Relaxed structures: P63mc MgTe(10-10) on P-3m1 SrMg2Bi2(10-11)

4 cells of MgTe(10-10) on 3 of SrMg2Bi2(10-11), with [2-423] along [1-10-1]; the film is strained by −1.6% and −3.3% in the plane and +2.4% along its normal. The learned potential PET-MAD placed the film on the substrate, for up to three pairs of terminations. DFT then relaxed up to 6 Å on each side of the interface, with the rest of the substrate held and the rest of the film rigid, and the same atoms of each slab alone.

The interface (36 Bi, 76 Mg, 18 Sr and 40 Te atoms), relaxed in r2SCAN+rVV10:
170
Lattice="-7.1937 -8.9598 0 7.1937 -8.9598 0 0 0 53.76" pbc="T T F"
Mg -2.405 -13.507 6.91
Mg 2.391 -13.507 6.91
Mg -0.007 -4.547 6.91
Bi -0.006 -12.01 7.199
Bi -2.404 -3.05 7.199
Bi 2.392 -3.05 7.199
Sr -2.402 -9.588 7.633
Sr 2.394 -9.588 7.633
Sr -0.004 -0.628 7.633
Bi -4.8 -7.221 7.795
Bi -0.005 -7.221 7.795
Bi 4.791 -7.221 7.795
Mg -0.005 -14.745 8.678
Mg -2.402 -5.785 8.678
Mg 2.393 -5.785 8.678
Mg -4.795 -11.654 10.133
Mg 0.001 -11.654 10.133
Mg 4.797 -11.654 10.133
Bi -2.399 -10.139 10.971
Bi 2.397 -10.139 10.971
Bi -0.001 -1.18 10.971
Sr -4.796 -7.701 11.271
Sr 0 -7.701 11.271
Sr 4.796 -7.701 11.271
Bi 0 -14.235 11.565
Bi -2.398 -5.275 11.565
Bi 2.398 -5.275 11.565
Mg -2.398 -12.742 12.346
Mg 2.398 -12.742 12.346
Mg 0 -3.782 12.346
Mg -2.398 -9.695 13.877
Mg 2.398 -9.695 13.877
Mg 0 -0.735 13.877
Bi -4.796 -8.202 14.658
Bi 0 -8.202 14.658
Bi 4.796 -8.202 14.658
Sr 0 -14.735 14.951
Sr -2.398 -5.776 14.951
Sr 2.398 -5.776 14.951
Bi -2.398 -12.309 15.245
Bi 2.398 -12.309 15.245
Bi 0 -3.35 15.245
Mg -4.796 -10.816 16.026
Mg 0 -10.816 16.026
Mg 4.796 -10.816 16.026
Mg -4.796 -7.77 17.557
Mg 0 -7.77 17.557
Mg 4.796 -7.77 17.557
Bi 0 -15.236 18.338
Bi -2.398 -6.277 18.338
Bi 2.398 -6.277 18.338
Sr -2.398 -12.81 18.632
Sr 2.398 -12.81 18.632
Sr 0 -3.85 18.632
Bi -4.796 -10.384 18.925
Bi 0 -10.384 18.925
Bi 4.796 -10.384 18.925
Mg 0 -17.851 19.706
Mg -2.398 -8.891 19.706
Mg 2.398 -8.891 19.706
Mg 0 -14.804 21.237
Mg -2.398 -5.844 21.237
Mg 2.398 -5.844 21.237
Bi -2.398 -13.311 22.018
Bi 2.398 -13.311 22.018
Bi 0 -4.351 22.018
Sr -4.792 -10.923 22.314
Sr -0.009 -10.908 22.349
Sr 4.8 -10.873 22.347
Bi 0.01 -17.432 22.619
Bi -2.395 -8.501 22.551
Bi 2.387 -8.46 22.678
Mg -4.757 -6.972 23.32
Mg -0.057 -6.975 23.322
Mg 4.82 -6.978 23.405
Mg -2.403 -12.95 24.892
Mg 2.401 -12.809 24.939
Mg 0.021 -3.839 24.904
Bi -4.717 -11.503 25.645
Bi -0.135 -11.42 25.871
Bi 4.848 -11.252 25.895
Sr -2.504 -8.985 25.877
Sr -6.962 -9.003 26.03
Sr 2.324 -8.989 26.141
Bi -4.682 -6.532 26.149
Bi -0.122 -6.543 26.221
Bi 4.848 -6.633 26.375
Mg 0.14 -14.127 26.949
Mg 2.377 -5.117 26.918
Mg -2.47 -4.943 26.916
Mg -0.799 -10.815 28.821
Mg 5.47 -10.735 28.891
Te 1.054 -1.337 29.019
Mg -0.682 -6.433 29.124
Te 1.86 -10.314 29.169
Mg -2.084 -15.076 29.336
Te 0.762 -14.772 29.61
Te 1.922 -5.828 29.636
Te -2.181 -8.522 30.072
Mg -5.036 -8.109 30.234
Te -2.157 -4.217 30.186
Te -2.25 -12.507 30.446
Mg 2.285 -12.705 30.482
Te 5.084 -8.544 30.635
Mg 2.195 -3.242 30.595
Mg 2.409 -8.271 30.878
Mg -1.545 -8.232 32.917
Te -5.578 -8.199 33.018
Mg -1.405 -3.741 33.002
Mg -1.292 -12.67 33.066
Te 1.48 -12.659 33.126
Mg 6.054 -8.209 33.183
Te 1.351 -3.691 33.175
Te 1.22 -8.198 33.293
Te -2.141 -14.92 34.487
Mg 2.299 -14.923 34.474
Mg -4.895 -10.443 34.474
Te -2.141 -10.44 34.487
Mg 2.299 -10.443 34.474
Te 5.053 -10.44 34.487
Te -2.141 -5.96 34.487
Mg 2.299 -5.963 34.474
Mg -1.299 -14.92 37.139
Te 1.456 -14.925 37.128
Te -5.738 -10.445 37.128
Mg -1.299 -10.44 37.139
Te 1.456 -10.445 37.128
Mg 5.895 -10.44 37.139
Mg -1.299 -5.96 37.139
Te 1.456 -5.965 37.128
Te -2.141 -12.68 38.526
Mg 2.298 -12.683 38.514
Mg -4.895 -8.203 38.514
Te -2.141 -8.2 38.526
Mg 2.299 -8.203 38.514
Te 5.053 -8.2 38.526
Te -2.141 -3.72 38.526
Mg 2.299 -3.723 38.514
Mg -1.299 -12.68 41.178
Te 1.456 -12.685 41.167
Te -5.737 -8.205 41.167
Mg -1.299 -8.2 41.178
Te 1.456 -8.205 41.167
Mg 5.895 -8.2 41.178
Mg -1.299 -3.72 41.178
Te 1.456 -3.725 41.167
Mg 2.354 -14.924 42.483
Mg -4.84 -10.444 42.483
Mg 2.354 -10.444 42.483
Mg 2.354 -5.964 42.483
Te -2.092 -14.92 42.617
Te -2.092 -10.44 42.617
Te 5.102 -10.44 42.617
Te -2.092 -5.96 42.617
Te 1.494 -14.928 45.137
Te -5.7 -10.448 45.137
Te 1.494 -10.448 45.137
Te 1.494 -5.968 45.137
Mg -1.324 -14.928 45.36
Mg -1.324 -10.448 45.36
Mg 5.87 -10.448 45.36
Mg -1.324 -5.968 45.36
Mg 2.829 -12.688 45.943
Mg -4.364 -8.208 45.943
Mg 2.829 -8.208 45.943
Mg 2.829 -3.728 45.943
Te -1.889 -12.69 46.873
Te -1.889 -8.21 46.873
Te 5.305 -8.21 46.873
Te -1.889 -3.73 46.873

The strained slab of P63mc MgTe(10-10) alone (40 Mg and 40 Te atoms), relaxed in r2SCAN+rVV10:
80
Lattice="-7.1937 -8.9598 0 7.1937 -8.9598 0 0 0 32" pbc="T T F"
Te 1.699 -14.935 6.956
Te -5.493 -10.454 6.953
Te 1.699 -10.454 6.954
Te 1.698 -5.974 6.955
Mg -0.773 -14.931 7.885
Mg -0.775 -10.449 7.886
Mg -0.776 -5.971 7.886
Mg -0.774 -1.492 7.887
Mg 2.269 -12.693 8.465
Mg -4.923 -8.213 8.466
Mg 2.268 -8.212 8.465
Mg 2.268 -3.732 8.465
Te -2.108 -12.691 8.692
Te -2.105 -8.211 8.694
Te 5.085 -8.212 8.693
Te -2.108 -3.732 8.693
Te 1.502 -12.69 11.212
Te -5.691 -8.211 11.212
Te 1.501 -8.211 11.211
Te 1.501 -3.731 11.212
Mg -1.245 -12.687 11.345
Mg -1.246 -8.207 11.346
Mg 5.949 -8.207 11.345
Mg -1.246 -3.728 11.345
Mg 2.293 -14.931 12.649
Mg -4.901 -10.451 12.649
Mg 2.293 -10.451 12.649
Mg 2.293 -5.971 12.649
Te -2.147 -14.928 12.662
Te -2.147 -10.448 12.662
Te 5.047 -10.448 12.662
Te -2.147 -5.968 12.662
Mg -1.304 -14.928 15.314
Te 1.45 -14.933 15.302
Te -5.743 -10.453 15.302
Te 1.451 -10.453 15.302
Mg -1.304 -10.448 15.314
Mg 5.889 -10.448 15.314
Mg -1.304 -5.968 15.314
Te 1.45 -5.973 15.302
Te -2.147 -12.688 16.701
Mg 2.293 -12.691 16.688
Mg -4.901 -8.211 16.688
Te -2.147 -8.208 16.701
Mg 2.293 -8.211 16.688
Te 5.047 -8.208 16.701
Te -2.147 -3.728 16.701
Mg 2.293 -3.731 16.688
Te 1.451 -12.693 19.341
Te -5.743 -8.213 19.341
Te 1.451 -8.213 19.341
Te 1.45 -3.733 19.341
Mg -1.304 -12.688 19.353
Mg -1.304 -8.208 19.353
Mg 5.889 -8.208 19.353
Mg -1.304 -3.728 19.353
Mg 2.348 -14.932 20.658
Mg -4.846 -10.452 20.658
Mg 2.348 -10.452 20.658
Mg 2.348 -5.972 20.658
Te -2.097 -14.928 20.791
Te -2.097 -10.448 20.791
Te 5.096 -10.448 20.791
Te -2.097 -5.968 20.791
Te 1.488 -14.936 23.311
Te -5.705 -10.456 23.311
Te 1.488 -10.456 23.311
Te 1.488 -5.976 23.311
Mg -1.329 -14.936 23.534
Mg -1.329 -10.456 23.534
Mg 5.864 -10.456 23.534
Mg -1.329 -5.976 23.534
Mg 2.824 -12.695 24.118
Mg -4.37 -8.216 24.118
Mg 2.824 -8.216 24.118
Mg 2.824 -3.736 24.118
Te -1.894 -12.698 25.047
Te -1.894 -8.218 25.047
Te 5.299 -8.218 25.047
Te -1.894 -3.738 25.047
